Relaxed surfaces of SbAu2Ag9 (C2/m)

Miller indices refer to the conventional cell with roughly a = 5.1 Å, b = 8.8 Å, c = 19.6 Å, beta = 87.5°. A slab's termination, or an adsorbate's site, needn't be the most stable one. Unless it was free, the lattice is the bulk crystal's, which may come from another functional.

A (001) slab (18 Ag, 4 Au and 2 Sb atoms), relaxed in r2SCAN:
24
Lattice="5.0582 0 0 -2.4987 4.3979 0 0 0 31.1849" pbc="T T F"
Sb 1.977 3.397 7.13
Au 1.943 0.439 7.278
Au -0.578 1.906 7.278
Ag 0.222 0.382 9.712
Ag 2.766 1.882 9.7
Ag 0.27 3.335 9.7
Ag 1.919 0.393 12.034
Ag -0.606 1.863 12.034
Ag 1.93 3.317 12.062
Ag 0.209 0.359 14.4
Ag 2.751 1.823 14.414
Ag 0.226 3.293 14.414
Ag 1.892 0.346 16.771
Ag -0.634 1.816 16.771
Ag 1.909 3.28 16.785
Ag 0.187 0.322 19.123
Ag 2.724 1.776 19.151
Ag 0.198 3.246 19.151
Ag 1.847 0.304 21.485
Ag -0.649 1.756 21.485
Ag 1.895 3.257 21.473
Au 2.696 1.733 23.907
Au 0.175 3.2 23.907
Sb 0.141 0.242 24.055

A (001) slab with S added as an adsorbate (54 Ag, 12 Au, 1 S and 6 Sb atoms), relaxed in r2SCAN with the first 36 atoms held:
73
Lattice="-7.5569 4.3979 0 -0.0607 -8.7958 0 0 0 31.1849" pbc="T T F"
Sb -3.142 -5.399 5.88
Sb -5.641 -1.001 5.88
Sb -0.583 -1.001 5.88
Au -0.639 -6.89 6.028
Au -5.675 -3.959 6.028
Au -0.617 -3.959 6.028
Au -3.138 -2.492 6.028
Au -3.116 0.439 6.028
Au -5.636 1.906 6.028
Ag -2.353 -6.913 8.45
Ag -4.849 -5.461 8.45
Ag -7.395 -4.016 8.462
Ag -2.337 -4.016 8.462
Ag -4.851 -2.515 8.45
Ag -7.347 -1.063 8.45
Ag -2.289 -1.063 8.45
Ag -4.836 0.382 8.462
Ag -7.35 1.882 8.45
Ag -0.667 -6.933 10.784
Ag -3.189 -5.479 10.812
Ag -5.698 -4.005 10.784
Ag -0.64 -4.005 10.784
Ag -3.166 -2.535 10.784
Ag -5.687 -1.081 10.812
Ag -0.629 -1.081 10.812
Ag -3.139 0.393 10.784
Ag -5.664 1.863 10.784
Ag -2.367 -6.973 13.164
Ag -4.893 -5.503 13.164
Ag -7.409 -4.039 13.15
Ag -2.35 -4.039 13.15
Ag -4.866 -2.575 13.164
Ag -7.392 -1.105 13.164
Ag -2.334 -1.105 13.164
Ag -4.849 0.359 13.15
Ag -7.365 1.823 13.164
Ag -0.689 -6.969 15.518
Ag -3.208 -5.513 15.543
Ag -5.719 -4.042 15.518
Ag -0.663 -4.04 15.534
Ag -3.185 -2.572 15.534
Ag -5.702 -1.106 15.543
Ag -0.649 -1.115 15.549
Ag -3.168 0.346 15.528
Ag -5.691 1.815 15.528
Ag -2.369 -7.043 17.885
Ag -4.953 -5.539 17.885
Ag -7.423 -4.064 17.889
Ag -2.363 -4.061 17.881
Ag -4.876 -2.598 17.908
Ag -7.407 -1.125 17.908
Ag -4.852 0.355 17.926
Ag -2.338 -1.13 17.955
Ag -7.385 1.807 17.955
Ag -3.268 -5.615 20.105
Ag -0.703 -7.006 20.225
Ag -5.744 -4.072 20.225
Ag -5.706 -1.113 20.226
Ag -0.698 -4.04 20.257
Ag -3.168 -2.603 20.257
Ag -3.179 0.293 20.341
Ag -5.732 1.778 20.341
Ag -0.641 -1.102 20.354
Au -4.855 -2.572 22.603
Au -7.395 -1.094 22.603
Au -2.355 -6.982 22.73
Au -4.907 -5.497 22.73
Sb -2.481 -4.263 22.655
Sb -7.38 -3.989 22.835
Sb -4.888 0.293 22.863
Au -2.405 -0.919 22.981
Au -7.168 1.852 22.981
S -1.577 -2.71 24.415

A (001) slab with S added as an adsorbate (54 Ag, 12 Au, 1 S and 6 Sb atoms), relaxed in r2SCAN with the first 36 atoms held:
73
Lattice="-7.5569 4.3979 0 -0.0607 -8.7958 0 0 0 31.1849" pbc="T T F"
Sb -3.142 -5.399 5.88
Sb -5.641 -1.001 5.88
Sb -0.583 -1.001 5.88
Au -0.639 -6.89 6.028
Au -5.675 -3.959 6.028
Au -0.617 -3.959 6.028
Au -3.138 -2.492 6.028
Au -3.116 0.439 6.028
Au -5.636 1.906 6.028
Ag -2.353 -6.913 8.45
Ag -4.849 -5.461 8.45
Ag -7.395 -4.016 8.462
Ag -2.337 -4.016 8.462
Ag -4.851 -2.515 8.45
Ag -7.347 -1.063 8.45
Ag -2.289 -1.063 8.45
Ag -4.836 0.382 8.462
Ag -7.35 1.882 8.45
Ag -0.667 -6.933 10.784
Ag -3.189 -5.479 10.812
Ag -5.698 -4.005 10.784
Ag -0.64 -4.005 10.784
Ag -3.166 -2.535 10.784
Ag -5.687 -1.081 10.812
Ag -0.629 -1.081 10.812
Ag -3.139 0.393 10.784
Ag -5.664 1.863 10.784
Ag -2.367 -6.973 13.164
Ag -4.893 -5.503 13.164
Ag -7.409 -4.039 13.15
Ag -2.35 -4.039 13.15
Ag -4.866 -2.575 13.164
Ag -7.392 -1.105 13.164
Ag -2.334 -1.105 13.164
Ag -4.849 0.359 13.15
Ag -7.365 1.823 13.164
Ag -0.685 -6.978 15.539
Ag -3.204 -5.505 15.54
Ag -5.729 -4.042 15.539
Ag -0.668 -4.038 15.525
Ag -3.181 -2.576 15.525
Ag -5.704 -1.109 15.539
Ag -3.161 0.354 15.524
Ag -5.688 1.824 15.524
Ag -0.642 -1.104 15.554
Ag -2.391 -6.998 17.908
Ag -4.903 -5.536 17.908
Ag -7.419 -4.057 17.92
Ag -2.362 -4.059 17.901
Ag -4.874 -2.593 17.907
Ag -7.404 -1.121 17.907
Ag -2.356 -1.134 17.911
Ag -4.862 0.337 17.894
Ag -7.379 1.789 17.911
Ag -0.697 -6.993 20.236
Ag -5.736 -4.06 20.236
Ag -5.714 -1.126 20.231
Ag -0.653 -1.123 20.228
Ag -3.183 0.334 20.242
Ag -5.694 1.795 20.242
Ag -3.212 -5.52 20.254
Ag -0.689 -4.063 20.267
Ag -3.192 -2.606 20.267
Au -2.352 -7.036 22.636
Au -4.955 -5.521 22.636
Au -4.925 -2.637 22.648
Au -7.417 -1.187 22.648
Au -2.297 -1.115 22.625
Au -7.392 1.85 22.625
Sb -4.897 0.278 22.743
Sb -2.399 -4.122 22.777
Sb -7.433 -4.08 23.433
S -7.491 -4.181 25.689

A (001) slab (54 Ag, 12 Au and 6 Sb atoms), relaxed in r2SCAN with the first 36 atoms held:
72
Lattice="-7.5569 4.3979 0 -0.0607 -8.7958 0 0 0 31.1849" pbc="T T F"
Sb -3.142 -5.399 5.88
Sb -5.641 -1.001 5.88
Sb -0.583 -1.001 5.88
Au -0.639 -6.89 6.028
Au -5.675 -3.959 6.028
Au -0.617 -3.959 6.028
Au -3.138 -2.492 6.028
Au -3.116 0.439 6.028
Au -5.636 1.906 6.028
Ag -2.353 -6.913 8.45
Ag -4.849 -5.461 8.45
Ag -7.395 -4.016 8.462
Ag -2.337 -4.016 8.462
Ag -4.851 -2.515 8.45
Ag -7.347 -1.063 8.45
Ag -2.289 -1.063 8.45
Ag -4.836 0.382 8.462
Ag -7.35 1.882 8.45
Ag -0.667 -6.933 10.784
Ag -3.189 -5.479 10.812
Ag -5.698 -4.005 10.784
Ag -0.64 -4.005 10.784
Ag -3.166 -2.535 10.784
Ag -5.687 -1.081 10.812
Ag -0.629 -1.081 10.812
Ag -3.139 0.393 10.784
Ag -5.664 1.863 10.784
Ag -2.367 -6.973 13.164
Ag -4.893 -5.503 13.164
Ag -7.409 -4.039 13.15
Ag -2.35 -4.039 13.15
Ag -4.866 -2.575 13.164
Ag -7.392 -1.105 13.164
Ag -2.334 -1.105 13.164
Ag -4.849 0.359 13.15
Ag -7.365 1.823 13.164
Ag -0.686 -6.977 15.53
Ag -3.203 -5.512 15.545
Ag -5.72 -4.047 15.53
Ag -0.662 -4.047 15.53
Ag -3.185 -2.579 15.53
Ag -5.702 -1.114 15.545
Ag -0.643 -1.114 15.545
Ag -3.161 0.35 15.53
Ag -5.683 1.819 15.53
Ag -2.379 -7.009 17.918
Ag -4.905 -5.539 17.919
Ag -7.417 -4.07 17.897
Ag -2.359 -4.07 17.897
Ag -4.878 -2.611 17.919
Ag -7.404 -1.141 17.919
Ag -2.345 -1.141 17.919
Ag -4.858 0.328 17.897
Ag -7.377 1.787 17.919
Ag -3.206 -5.528 20.243
Ag -5.706 -1.13 20.244
Ag -0.646 -1.131 20.244
Ag -0.692 -7.017 20.254
Ag -5.743 -4.075 20.255
Ag -0.685 -4.077 20.255
Ag -3.189 -2.619 20.254
Ag -3.184 0.321 20.255
Ag -5.687 1.779 20.254
Au -2.391 -7.024 22.679
Au -4.909 -5.552 22.678
Au -4.886 -2.621 22.679
Au -7.41 -1.159 22.679
Au -2.346 -1.16 22.679
Au -7.383 1.773 22.679
Sb -7.444 -4.115 22.785
Sb -2.386 -4.116 22.785
Sb -4.884 0.282 22.785
